Relaxed structures from a DFT study of an adatom of Sb on free-standing monolayer 1T-SnS2

They can include metastable forms and reference structures, such as a clean host or a free molecule. Learned potentials proposed many of the starting structures, and made any amorphous part.

A slab (S72SbSn36, charge +2, net moment 1 μB), relaxed in r2SCAN+rVV10:
109
Lattice="21.931 0 0 -10.9655 18.9928 0 0 0 19" pbc="T T F"
S 7.347 4.224 7.146
S 3.753 4.282 7.056
S 10.981 10.519 7.147
S 9.133 13.602 7.057
S 1.796 1.086 7.17
S 5.483 1.058 7.154
S 9.144 1.052 7.181
S 12.799 1.051 7.206
S 16.452 1.057 7.24
S 10.978 4.216 7.178
S 14.614 4.225 7.194
S 18.276 4.217 7.24
S -1.822 7.364 7.229
S 1.817 7.378 7.194
S 5.499 7.402 7.154
S 9.153 7.378 7.157
S 12.803 7.378 7.178
S 16.455 7.384 7.206
S -3.649 10.546 7.203
S -0.002 10.547 7.207
S 7.305 10.53 7.154
S 14.626 10.548 7.181
S 3.655 10.552 7.19
S -5.484 13.721 7.185
S -1.826 13.716 7.201
S 1.831 13.722 7.207
S 5.485 13.73 7.194
S 12.791 13.716 7.154
S -7.33 16.894 7.168
S -3.659 16.882 7.184
S 0.008 16.88 7.203
S 3.677 16.889 7.229
S 10.923 16.894 7.171
S 20.079 1.069 7.314
S -0.024 4.158 7.274
S 7.353 16.936 7.274
Sn 2.011 3.276 8.456
Sn 9.134 15.614 8.457
Sn 3.686 -0.001 8.624
Sn 5.546 3.175 8.598
Sn 9.155 3.165 8.642
Sn 7.332 6.335 8.623
Sn 10.971 6.328 8.645
Sn 3.692 6.379 8.62
Sn 5.488 9.493 8.643
Sn 9.145 9.476 8.623
Sn 12.802 9.483 8.642
Sn 7.287 12.606 8.621
Sn 10.989 12.602 8.598
Sn -7.299 12.653 8.64
Sn -9.122 15.801 8.624
Sn -5.473 15.822 8.647
Sn -10.936 18.976 8.591
Sn -3.641 18.988 8.64
Sn 14.585 -0.001 8.697
Sn 18.196 0.041 8.745
Sn 12.775 3.168 8.665
Sn 16.385 3.202 8.677
Sn 20.029 3.214 8.744
Sn 14.61 6.346 8.665
Sn -3.671 6.363 8.697
Sn 0.008 6.357 8.698
Sn -5.482 9.506 8.664
Sn -1.826 9.507 8.681
Sn 1.829 9.508 8.664
Sn -3.651 12.663 8.665
Sn -0.002 12.664 8.675
Sn 3.646 12.655 8.664
Sn -1.826 15.823 8.665
Sn 1.819 15.821 8.681
Sn 5.464 15.807 8.698
Sn -0.008 18.988 8.664
S 3.622 2.144 10.04
S 10.92 14.785 10.04
S 7.299 2.11 10.101
S 10.955 2.108 10.129
S 1.866 5.228 10.075
S 5.485 5.267 10.071
S 9.135 5.275 10.104
S 12.79 5.278 10.126
S 3.664 8.437 10.119
S 7.318 8.437 10.098
S 10.965 8.444 10.104
S 14.618 8.452 10.129
S -5.489 11.618 10.127
S -1.828 11.611 10.143
S 1.832 11.604 10.138
S 5.491 11.601 10.119
S 9.146 11.61 10.072
S 12.788 11.617 10.102
S -7.328 14.783 10.108
S -3.666 14.778 10.128
S -0.003 14.771 10.143
S 7.371 14.763 10.075
S -5.501 17.948 10.108
S -1.84 17.938 10.127
S -9.171 17.957 10.085
S 14.602 2.114 10.151
S 18.218 2.144 10.22
S -1.822 5.294 10.183
S 16.436 5.29 10.15
S 0.015 8.444 10.153
S -3.655 8.456 10.152
S 3.66 14.758 10.153
S 1.815 17.93 10.152
S 5.47 17.924 10.183
S -0.073 2.065 10.275
S 9.141 18.025 10.276
Sb 20.628 0.753 11.944

A slab (S72SbSn36, charge +2, net moment 1 μB), relaxed in r2SCAN+rVV10:
109
Lattice="21.931 0 0 -10.9655 18.9928 0 0 0 19" pbc="T T F"
S 2 1.154 7.276
S 19.929 1.156 7.278
S 10.967 16.685 7.271
S 5.557 1.082 7.403
S 16.373 1.086 7.41
S 7.353 4.242 7.442
S 3.716 4.269 7.398
S 18.213 4.271 7.412
S 10.97 10.503 7.445
S 9.128 13.639 7.396
S 12.809 13.638 7.403
S 9.159 1.056 7.476
S 12.775 1.058 7.481
S -0.002 4.162 7.494
S 10.968 4.225 7.477
S 14.581 4.245 7.457
S -1.822 7.383 7.492
S 1.817 7.383 7.482
S 5.495 7.402 7.464
S 9.146 7.382 7.469
S 12.792 7.383 7.479
S 16.438 7.402 7.484
S 7.304 10.534 7.465
S 14.632 10.533 7.481
S -3.653 10.553 7.507
S -0.003 10.553 7.508
S 3.652 10.554 7.491
S -5.48 13.726 7.494
S -1.829 13.718 7.513
S 1.825 13.719 7.507
S 5.481 13.728 7.482
S -7.359 16.912 7.495
S -3.663 16.877 7.492
S -0.001 16.881 7.503
S 3.661 16.879 7.49
S 7.361 16.915 7.493
Sn -0.002 -0.001 8.328
Sn 3.762 0.075 8.824
Sn 18.169 0.077 8.825
Sn 1.946 3.222 8.82
Sn 19.986 3.22 8.828
Sn 9.15 15.696 8.814
Sn 12.782 15.698 8.818
Sn 7.35 0.005 8.935
Sn 14.581 0.003 8.939
Sn 5.549 3.205 8.881
Sn 9.157 3.173 8.942
Sn 12.774 3.172 8.95
Sn 16.38 3.206 8.896
Sn 7.326 6.344 8.933
Sn 3.678 6.365 8.924
Sn 18.254 6.364 8.942
Sn 5.483 9.497 8.946
Sn 9.135 9.476 8.935
Sn 12.798 9.476 8.946
Sn 7.293 12.626 8.924
Sn 10.967 12.583 8.883
Sn 14.638 12.626 8.938
Sn 10.966 0 8.962
Sn 10.966 6.331 8.953
Sn 14.606 6.344 8.952
Sn 0.001 6.353 8.96
Sn -5.481 9.497 8.967
Sn -1.825 9.505 8.975
Sn 1.827 9.505 8.964
Sn -3.647 12.66 8.977
Sn 0.001 12.663 8.984
Sn 3.648 12.66 8.964
Sn -5.464 15.817 8.967
Sn -1.821 15.823 8.975
Sn 1.822 15.822 8.972
Sn 5.465 15.817 8.96
S 3.659 2.114 10.324
S 18.274 2.111 10.332
S 10.964 14.77 10.32
S 0.002 2.079 10.37
S 7.301 2.119 10.39
S 10.963 2.112 10.425
S 14.629 2.116 10.4
S -1.833 5.229 10.381
S 1.84 5.231 10.373
S 5.485 5.268 10.383
S 9.133 5.276 10.413
S 12.794 5.275 10.422
S 16.448 5.266 10.402
S -3.651 8.434 10.436
S 0.004 8.429 10.439
S 3.656 8.434 10.418
S 7.31 8.442 10.412
S 10.963 8.446 10.414
S 14.619 8.443 10.429
S -5.489 11.614 10.435
S -1.828 11.605 10.45
S 1.834 11.604 10.441
S 5.49 11.611 10.419
S 9.147 11.611 10.384
S 12.781 11.612 10.393
S -7.359 14.79 10.379
S -3.665 14.78 10.445
S 0.001 14.776 10.448
S 3.667 14.776 10.438
S 7.357 14.787 10.371
S -1.836 17.942 10.431
S 1.835 17.939 10.432
S -9.171 17.959 10.367
S -5.52 17.97 10.379
S 5.522 17.966 10.379
S 9.177 17.959 10.361
Sb 0.001 0.006 11.729

A slab (S72SbSn36, net moment 1 μB), relaxed in r2SCAN+rVV10:
109
Lattice="21.931 0 0 -10.9655 18.9928 0 0 0 19" pbc="T T F"
S 1.873 1.08 7.12
S 10.965 16.831 7.122
S 12.782 1.049 7.227
S 16.42 1.033 7.225
S 5.496 1.063 7.193
S 9.143 1.05 7.217
S 20.017 1.104 7.222
S 7.324 4.228 7.215
S 10.969 4.219 7.22
S 14.609 4.227 7.218
S 3.705 4.257 7.185
S 18.28 4.256 7.225
S 5.488 7.394 7.238
S 9.138 7.386 7.226
S 12.796 7.383 7.221
S 16.448 7.398 7.228
S 7.306 10.542 7.238
S 10.966 10.535 7.216
S 14.627 10.549 7.218
S -3.65 10.552 7.233
S 0.008 10.551 7.25
S -5.471 13.707 7.209
S -1.821 13.712 7.232
S 1.831 13.709 7.25
S 9.131 13.654 7.185
S 12.793 13.701 7.194
S -7.301 16.877 7.169
S -3.641 16.876 7.209
S 0.002 16.876 7.233
S -0.021 4.22 7.282
S -1.813 7.387 7.254
S 1.824 7.389 7.256
S 3.653 10.552 7.254
S 5.478 13.718 7.256
S 3.661 16.869 7.254
S 7.301 16.9 7.284
Sn -10.934 18.974 8.451
Sn 1.929 3.21 8.611
Sn 9.15 15.716 8.613
Sn -9.123 15.82 8.636
Sn -7.297 18.984 8.634
Sn 18.202 0.041 8.711
Sn 5.514 3.163 8.674
Sn 9.145 3.162 8.687
Sn 12.785 3.163 8.691
Sn 16.418 3.182 8.686
Sn 20.031 3.208 8.71
Sn 0.003 6.343 8.74
Sn 7.318 6.331 8.696
Sn 10.968 6.329 8.691
Sn 14.618 6.339 8.691
Sn -3.665 6.356 8.712
Sn 3.667 6.351 8.709
Sn -5.483 9.505 8.693
Sn -1.826 9.501 8.713
Sn 1.828 9.5 8.721
Sn 5.484 9.495 8.717
Sn 9.141 9.489 8.697
Sn 12.799 9.491 8.688
Sn 7.298 12.64 8.709
Sn 10.982 12.635 8.674
Sn -7.304 12.662 8.675
Sn -3.653 12.663 8.692
Sn 0 12.661 8.712
Sn 3.651 12.658 8.722
Sn -5.479 15.825 8.664
Sn -1.828 15.824 8.691
Sn 1.824 15.822 8.713
Sn 5.473 15.818 8.74
Sn -3.652 18.986 8.674
Sn -0.008 18.988 8.692
Sn 3.628 18.988 8.711
S 3.678 2.093 10.12
S 7.31 2.108 10.148
S 12.794 11.608 10.149
S -7.326 14.783 10.129
S 10.991 14.762 10.121
S -5.5 17.945 10.128
S -9.162 17.952 10.071
S -0.082 2.096 10.193
S 10.961 2.108 10.158
S 14.591 2.115 10.163
S 18.215 2.145 10.198
S -1.84 5.309 10.195
S 1.849 5.272 10.169
S 5.492 5.264 10.154
S 9.14 5.274 10.157
S 12.792 5.276 10.155
S 16.429 5.299 10.164
S 0.007 8.447 10.195
S 3.66 8.439 10.187
S 7.322 8.434 10.171
S 10.968 8.439 10.157
S 14.619 8.446 10.158
S -3.67 8.457 10.176
S -5.487 11.616 10.156
S -1.834 11.614 10.174
S 1.827 11.606 10.188
S 5.487 11.602 10.187
S 9.152 11.604 10.154
S -3.661 14.775 10.151
S -0.01 14.773 10.174
S 3.652 14.762 10.195
S 7.324 14.755 10.17
S -1.838 17.936 10.155
S 1.806 17.941 10.175
S 5.447 17.932 10.194
S 9.108 18.016 10.194
Sb 20.854 0.622 11.88

A slab (S72SbSn36, net moment 1 μB), relaxed in r2SCAN+rVV10:
109
Lattice="21.931 0 0 -10.9655 18.9928 0 0 0 19" pbc="T T F"
S 9.133 1.058 7.626
S 12.799 1.058 7.625
S 7.308 4.205 7.645
S 10.966 4.217 7.632
S 14.624 4.206 7.644
S -1.828 7.371 7.633
S 1.829 7.37 7.633
S 5.483 7.373 7.625
S 9.145 7.381 7.631
S 12.788 7.382 7.631
S 16.45 7.374 7.625
S -3.657 10.535 7.6
S 0.001 10.54 7.597
S 3.658 10.535 7.599
S 7.318 10.544 7.624
S 10.967 10.547 7.643
S 14.615 10.544 7.625
S -5.488 13.72 7.632
S -1.822 13.712 7.596
S 1.823 13.712 7.595
S 5.489 13.72 7.63
S -3.66 16.875 7.632
S 0 16.873 7.6
S 3.661 16.875 7.63
S 1.93 1.116 7.688
S 5.488 1.05 7.688
S 16.445 1.051 7.686
S 20.003 1.115 7.686
S 0.001 4.181 7.739
S 3.65 4.202 7.695
S 18.282 4.202 7.693
S 9.134 13.726 7.69
S 12.799 13.726 7.692
S 10.967 16.747 7.697
S -7.324 16.868 7.738
S 7.326 16.868 7.735
Sn -10.965 18.989 8.625
Sn 5.511 3.172 9.146
Sn 9.147 3.164 9.107
Sn 12.786 3.164 9.106
Sn 16.422 3.172 9.144
Sn 7.32 6.328 9.105
Sn 10.966 6.326 9.1
Sn 14.613 6.328 9.105
Sn -3.67 6.357 9.111
Sn 0.001 6.358 9.136
Sn 3.672 6.357 9.113
Sn -5.479 9.491 9.081
Sn -1.827 9.498 9.07
Sn 1.829 9.498 9.07
Sn 5.481 9.491 9.079
Sn 9.14 9.484 9.103
Sn 12.793 9.484 9.104
Sn -7.285 12.626 9.11
Sn -3.643 12.648 9.07
Sn 3.645 12.648 9.068
Sn 7.287 12.626 9.108
Sn 10.966 12.632 9.144
Sn 0.001 12.654 9.056
Sn -5.443 15.801 9.133
Sn -1.815 15.815 9.07
Sn 1.816 15.815 9.069
Sn 5.445 15.801 9.131
Sn -3.612 18.982 9.111
Sn 0.001 18.983 9.083
Sn 3.613 18.982 9.109
Sn -1.86 3.237 9.234
Sn 1.861 3.237 9.236
Sn -9.077 15.752 9.235
Sn 9.078 15.752 9.233
Sn -7.213 18.973 9.228
Sn 7.215 18.973 9.226
S -1.814 11.6 10.534
S 1.817 11.6 10.533
S 0.001 14.755 10.535
S 7.335 2.104 10.588
S 10.967 2.105 10.565
S 14.598 2.104 10.586
S 5.493 5.285 10.588
S 9.15 5.273 10.571
S 12.783 5.272 10.57
S 16.44 5.284 10.587
S -1.876 5.359 10.627
S 1.878 5.359 10.628
S 7.307 8.445 10.561
S 10.966 8.431 10.569
S 14.626 8.445 10.562
S -3.659 8.464 10.556
S 0.001 8.478 10.563
S 3.661 8.465 10.556
S -5.462 11.579 10.557
S 5.464 11.58 10.555
S 9.122 11.582 10.586
S 12.811 11.581 10.587
S -7.24 14.682 10.625
S 7.241 14.682 10.623
S -3.618 14.751 10.563
S 3.619 14.751 10.561
S -5.362 17.911 10.626
S -1.802 17.919 10.558
S 1.804 17.918 10.557
S 5.364 17.911 10.623
S 3.672 2.124 10.656
S 18.26 2.124 10.654
S 10.966 14.769 10.658
S 0 2.547 10.876
S -8.728 17.694 10.907
S 8.729 17.694 10.905
Sb 10.966 18.924 11.405

A slab (S72SbSn36, net moment 1 μB), relaxed in r2SCAN+rVV10:
109
Lattice="21.931 0 0 -10.9655 18.9928 0 0 0 19" pbc="T T F"
S 9.136 13.686 7.119
S 7.267 16.924 7.119
S 1.82 1.106 7.235
S 5.487 1.077 7.226
S 9.126 1.069 7.22
S 12.774 1.078 7.209
S 16.396 1.108 7.182
S 3.65 4.245 7.233
S 7.3 4.231 7.221
S 10.958 4.235 7.221
S 14.612 4.244 7.233
S 1.816 7.4 7.233
S 5.47 7.397 7.214
S 9.132 7.385 7.21
S 12.793 7.394 7.233
S 7.306 10.55 7.185
S 10.968 10.506 7.182
S -3.664 10.561 7.249
S -0.014 10.562 7.228
S 3.638 10.555 7.2
S -1.837 13.727 7.231
S 1.806 13.727 7.199
S 5.47 13.728 7.159
S -7.286 16.879 7.233
S -3.653 16.893 7.232
S -0.013 16.893 7.212
S 3.636 16.907 7.184
S 11.045 16.948 7.23
S 20.123 1.071 7.287
S -0.018 4.235 7.26
S 18.276 4.239 7.256
S -1.84 7.401 7.25
S 16.447 7.404 7.253
S 14.62 10.57 7.255
S -5.495 13.722 7.258
S 12.8 13.753 7.285
Sn 9.1 15.824 8.451
Sn 18.169 0.062 8.613
Sn 10.949 12.566 8.612
Sn 7.291 12.669 8.626
Sn 5.464 15.834 8.626
Sn 3.68 0.033 8.697
Sn 7.314 0.013 8.696
Sn 10.953 0.012 8.683
Sn 14.585 0.014 8.667
Sn 0.067 0.06 8.718
Sn -1.836 3.194 8.744
Sn 1.833 3.207 8.72
Sn 5.48 3.189 8.697
Sn 9.13 3.179 8.689
Sn 12.78 3.181 8.69
Sn 16.43 3.202 8.706
Sn 7.299 6.341 8.684
Sn 10.957 6.338 8.691
Sn 14.614 6.345 8.712
Sn -3.661 6.351 8.721
Sn -0.007 6.352 8.716
Sn 3.651 6.355 8.694
Sn -5.484 9.509 8.721
Sn -1.833 9.512 8.71
Sn 1.82 9.513 8.686
Sn 5.471 9.512 8.666
Sn 9.116 9.485 8.667
Sn 12.8 9.49 8.706
Sn -7.306 12.668 8.742
Sn -3.656 12.673 8.714
Sn -0.005 12.675 8.685
Sn 3.646 12.675 8.652
Sn -5.46 15.838 8.718
Sn -1.824 15.839 8.692
Sn 1.819 15.837 8.665
Sn -9.068 15.884 8.716
S 14.606 2.114 10.149
S 7.303 8.46 10.142
S 10.945 8.454 10.149
S 1.83 11.627 10.143
S 5.492 11.633 10.118
S 9.102 11.609 10.116
S 0.008 14.786 10.15
S 3.667 14.795 10.118
S 7.33 14.801 10.063
S 1.824 17.949 10.141
S 5.452 17.933 10.116
S 3.669 2.15 10.172
S 7.309 2.127 10.158
S 10.959 2.124 10.153
S 18.246 2.124 10.171
S 0.007 2.159 10.202
S -1.84 5.299 10.197
S 1.837 5.31 10.18
S 5.48 5.298 10.16
S 9.131 5.29 10.154
S 12.776 5.284 10.165
S 16.437 5.289 10.185
S -3.66 8.457 10.187
S 0.002 8.467 10.173
S 3.655 8.469 10.152
S 14.61 8.452 10.184
S -5.485 11.612 10.196
S -1.821 11.624 10.172
S 12.775 11.602 10.17
S -7.281 14.781 10.2
S -3.637 14.791 10.178
S 10.986 14.866 10.193
S 9.213 17.937 10.195
S -9.086 17.986 10.205
S -5.457 17.957 10.171
S -1.826 17.951 10.158
Sb 10.202 16.458 11.881

A slab (S72SbSn36, net moment 3 μB), relaxed in r2SCAN+rVV10:
109
Lattice="21.931 0 0 -10.9655 18.9928 0 0 0 19" pbc="T T F"
S 1.847 1.048 7.187
S 16.416 1.008 7.164
S 5.492 1.055 7.201
S 9.135 1.053 7.205
S 12.776 1.051 7.197
S 20.105 1.054 7.239
S 0.006 4.241 7.182
S 3.685 4.238 7.179
S 7.317 4.225 7.204
S 10.96 4.224 7.206
S 14.575 4.249 7.164
S 18.33 4.262 7.175
S -1.823 7.399 7.207
S 1.835 7.396 7.2
S 5.491 7.391 7.207
S 9.141 7.39 7.212
S 12.791 7.392 7.208
S 16.448 7.399 7.196
S 7.312 10.547 7.215
S 10.968 10.549 7.215
S -3.652 10.559 7.203
S 0.002 10.556 7.207
S 3.654 10.551 7.21
S 14.625 10.555 7.206
S -5.477 13.716 7.207
S -1.828 13.717 7.206
S 1.823 13.711 7.209
S 5.472 13.702 7.206
S 9.141 13.662 7.178
S 12.802 13.711 7.207
S -7.3 16.878 7.216
S -3.652 16.881 7.208
S -0.008 16.879 7.207
S 3.638 16.869 7.215
S 7.253 16.875 7.17
S 11.029 16.907 7.187
Sn -1.808 3.215 8.631
Sn 1.876 3.193 8.615
Sn 16.378 3.208 8.577
Sn 9.14 15.744 8.593
Sn -10.914 18.985 8.638
Sn 7.248 18.957 8.594
Sn 5.5 3.166 8.667
Sn 9.138 3.165 8.673
Sn 12.776 3.159 8.67
Sn -3.658 6.349 8.669
Sn 3.665 6.345 8.667
Sn 7.317 6.334 8.677
Sn 10.968 6.333 8.678
Sn 14.621 6.35 8.671
Sn 0.009 6.353 8.667
Sn -5.479 9.503 8.668
Sn -1.825 9.506 8.673
Sn 1.829 9.504 8.674
Sn 5.483 9.496 8.68
Sn 9.141 9.497 8.684
Sn 12.798 9.498 8.677
Sn 7.297 12.65 8.684
Sn -7.302 12.661 8.674
Sn -3.652 12.664 8.671
Sn -0.001 12.663 8.674
Sn 3.648 12.658 8.678
Sn 10.983 12.652 8.684
Sn -9.124 15.815 8.682
Sn -5.473 15.824 8.678
Sn -1.827 15.825 8.673
Sn 1.816 15.82 8.679
Sn 5.464 15.806 8.677
Sn -7.287 18.989 8.673
Sn -3.649 18.99 8.673
Sn -0.007 18.988 8.672
Sn 3.627 18.986 8.671
S 0.02 2.126 10.14
S 3.668 2.117 10.122
S 7.311 2.111 10.139
S 10.957 2.11 10.139
S 14.582 2.094 10.125
S -1.815 5.29 10.135
S 1.839 5.285 10.121
S 5.484 5.276 10.133
S 9.14 5.276 10.142
S 12.798 5.274 10.132
S 16.449 5.321 10.129
S -3.651 8.449 10.138
S 0.009 8.445 10.142
S 3.655 8.44 10.142
S 7.313 8.439 10.146
S 10.968 8.439 10.146
S 14.624 8.448 10.139
S -5.476 11.608 10.14
S -1.825 11.61 10.141
S 1.825 11.606 10.145
S 5.477 11.597 10.148
S 9.14 11.608 10.144
S 12.804 11.601 10.146
S 7.272 14.746 10.139
S 11.009 14.746 10.144
S -7.299 14.771 10.146
S -3.649 14.771 10.143
S -0.006 14.769 10.145
S 3.644 14.765 10.148
S -9.12 17.944 10.145
S -5.473 17.944 10.145
S -1.828 17.937 10.143
S 1.815 17.935 10.144
S 5.471 17.934 10.136
S 18.325 2.098 10.222
S 9.145 17.996 10.233
Sb 19.899 0.945 11.836

A slab (S72SbSn36, net moment 1 μB), relaxed in r2SCAN+rVV10:
109
Lattice="21.931 0 0 -10.9655 18.9928 0 0 0 19" pbc="T T F"
S 9.136 1.061 7.62
S 12.799 1.056 7.622
S 7.309 4.218 7.635
S 10.96 4.224 7.622
S 14.63 4.22 7.634
S -1.824 7.384 7.629
S 1.824 7.379 7.632
S 5.484 7.383 7.622
S 9.139 7.383 7.623
S 12.79 7.387 7.62
S 16.446 7.378 7.616
S -3.649 10.552 7.598
S -0.003 10.556 7.602
S 3.664 10.554 7.606
S 7.312 10.556 7.625
S 10.971 10.56 7.637
S 14.611 10.553 7.617
S -5.482 13.724 7.629
S -1.822 13.712 7.601
S 1.831 13.72 7.606
S 5.488 13.721 7.638
S -3.663 16.881 7.631
S 0.009 16.885 7.604
S 3.66 16.885 7.637
S 5.477 1.043 7.682
S 1.936 1.121 7.69
S 16.459 1.056 7.689
S 19.997 1.111 7.681
S 0.016 4.208 7.732
S 3.638 4.217 7.686
S 18.274 4.22 7.681
S 9.141 13.732 7.692
S 12.796 13.716 7.681
S 10.956 16.76 7.684
S -7.307 16.893 7.731
S 7.337 16.892 7.738
Sn 21.928 -0.001 8.621
Sn 5.504 3.177 9.136
Sn 9.143 3.17 9.096
Sn 12.785 3.172 9.097
Sn 16.423 3.182 9.137
Sn 7.316 6.333 9.097
Sn 10.964 6.331 9.089
Sn 14.612 6.336 9.095
Sn -3.672 6.369 9.103
Sn -0.002 6.373 9.131
Sn 3.669 6.366 9.107
Sn -5.48 9.498 9.075
Sn -1.829 9.509 9.072
Sn 1.828 9.509 9.075
Sn 5.48 9.498 9.082
Sn 9.139 9.489 9.099
Sn 12.792 9.488 9.096
Sn -7.285 12.629 9.104
Sn 7.29 12.633 9.113
Sn 10.968 12.635 9.139
Sn -3.644 12.654 9.071
Sn 0.002 12.662 9.066
Sn 3.648 12.658 9.079
Sn -5.444 15.804 9.13
Sn -1.815 15.822 9.074
Sn 1.82 15.824 9.078
Sn 5.452 15.811 9.14
Sn -3.615 18.987 9.105
Sn 0 18.99 9.08
Sn 3.618 18.991 9.11
Sn -1.864 3.254 9.223
Sn 1.856 3.25 9.229
Sn -9.077 15.752 9.223
Sn 9.084 15.762 9.235
Sn -7.217 18.975 9.224
Sn 7.224 18.981 9.231
S -1.821 11.609 10.539
S 1.82 11.615 10.543
S 0.005 14.763 10.542
S 3.652 2.113 10.65
S 7.336 2.107 10.579
S 10.958 2.107 10.556
S 14.603 2.115 10.581
S 18.249 2.12 10.649
S 5.491 5.297 10.58
S 9.143 5.278 10.56
S 12.784 5.285 10.56
S 16.435 5.295 10.577
S -1.874 5.385 10.621
S 1.868 5.373 10.621
S 7.302 8.441 10.558
S 10.97 8.431 10.561
S 14.618 8.442 10.554
S -3.659 8.468 10.553
S -0.008 8.479 10.565
S 3.665 8.467 10.557
S -5.463 11.589 10.554
S 5.463 11.585 10.56
S 9.131 11.591 10.584
S 12.806 11.585 10.579
S -7.231 14.68 10.62
S 7.258 14.686 10.629
S -3.626 14.75 10.564
S 3.618 14.754 10.571
S -5.372 17.918 10.619
S -1.801 17.934 10.556
S 1.8 17.93 10.558
S 5.376 17.938 10.628
S 10.955 14.755 10.652
S 0.002 2.575 10.892
S -8.723 17.703 10.908
S 8.749 17.716 10.874
Sb 0.062 0.01 11.402

A slab (S72SbSn36, charge +1), relaxed in r2SCAN+rVV10:
109
Lattice="21.931 0 0 -10.9655 18.9928 0 0 0 19" pbc="T T F"
S 9.133 1.066 7.62
S 12.8 1.065 7.62
S 7.305 4.218 7.645
S 10.967 4.223 7.626
S 14.629 4.217 7.643
S -1.819 7.371 7.63
S 1.823 7.371 7.631
S 5.489 7.377 7.624
S 9.14 7.386 7.628
S 12.793 7.386 7.626
S 16.445 7.377 7.621
S -3.661 10.548 7.586
S 0.002 10.544 7.579
S 3.664 10.548 7.588
S 7.322 10.552 7.623
S 10.966 10.56 7.644
S 14.611 10.552 7.62
S -5.492 13.731 7.627
S -1.832 13.721 7.576
S 1.836 13.721 7.578
S 5.494 13.73 7.629
S -3.671 16.886 7.626
S 0.001 16.892 7.585
S 3.673 16.886 7.628
S 1.94 1.121 7.716
S 5.465 1.057 7.703
S 16.468 1.056 7.702
S 19.994 1.12 7.715
S 3.647 4.205 7.705
S 18.287 4.205 7.702
S 9.148 13.733 7.702
S 12.785 13.734 7.702
S 10.967 16.755 7.715
S 0.002 4.191 7.762
S -7.336 16.899 7.76
S 7.336 16.898 7.758
Sn 0.001 0 8.644
Sn 0.001 12.663 9.032
Sn 10.967 -0.002 9.07
Sn 9.148 3.172 9.101
Sn 12.786 3.172 9.101
Sn 16.419 3.184 9.149
Sn 7.322 6.336 9.104
Sn 10.967 6.331 9.096
Sn 14.612 6.336 9.101
Sn -3.671 6.369 9.111
Sn 0.002 6.376 9.139
Sn 3.675 6.369 9.113
Sn -5.479 9.498 9.071
Sn -1.827 9.51 9.055
Sn 1.83 9.51 9.056
Sn 5.482 9.498 9.074
Sn 9.14 9.486 9.103
Sn 12.793 9.486 9.101
Sn -7.285 12.629 9.109
Sn 7.288 12.628 9.111
Sn 10.967 12.627 9.15
Sn -3.643 12.656 9.052
Sn 3.646 12.655 9.056
Sn -5.443 15.806 9.134
Sn -1.815 15.823 9.052
Sn 1.817 15.823 9.053
Sn 5.445 15.806 9.135
Sn -3.612 18.99 9.109
Sn 3.615 18.99 9.11
Sn 5.515 3.184 9.152
Sn 9.081 15.754 9.249
Sn 7.219 18.98 9.25
Sn -1.862 3.253 9.251
Sn 1.865 3.253 9.254
Sn -9.08 15.754 9.251
Sn -7.216 18.981 9.251
S -3.656 8.478 10.548
S 3.659 8.477 10.55
S -5.452 11.589 10.546
S -1.817 11.614 10.514
S 1.819 11.613 10.515
S 5.455 11.588 10.549
S -3.614 14.75 10.549
S 0.001 14.763 10.513
S -1.795 17.922 10.545
S 1.796 17.923 10.546
S 7.336 2.112 10.587
S 10.967 2.102 10.555
S 14.599 2.112 10.586
S 5.497 5.295 10.59
S 9.145 5.279 10.566
S 12.79 5.279 10.565
S 16.437 5.295 10.587
S -1.865 5.379 10.632
S 1.868 5.379 10.633
S 7.304 8.446 10.558
S 10.968 8.436 10.566
S 14.63 8.446 10.556
S 0.001 8.489 10.554
S 9.129 11.587 10.588
S 12.805 11.586 10.587
S -7.239 14.689 10.629
S 7.241 14.689 10.63
S 3.616 14.75 10.552
S -5.373 17.92 10.629
S 5.376 17.92 10.629
S 3.669 2.117 10.668
S 18.265 2.118 10.666
S 10.967 14.758 10.665
S 0.002 2.58 10.916
S -8.731 17.704 10.915
S 8.731 17.701 10.911
Sb 0.001 0 11.424
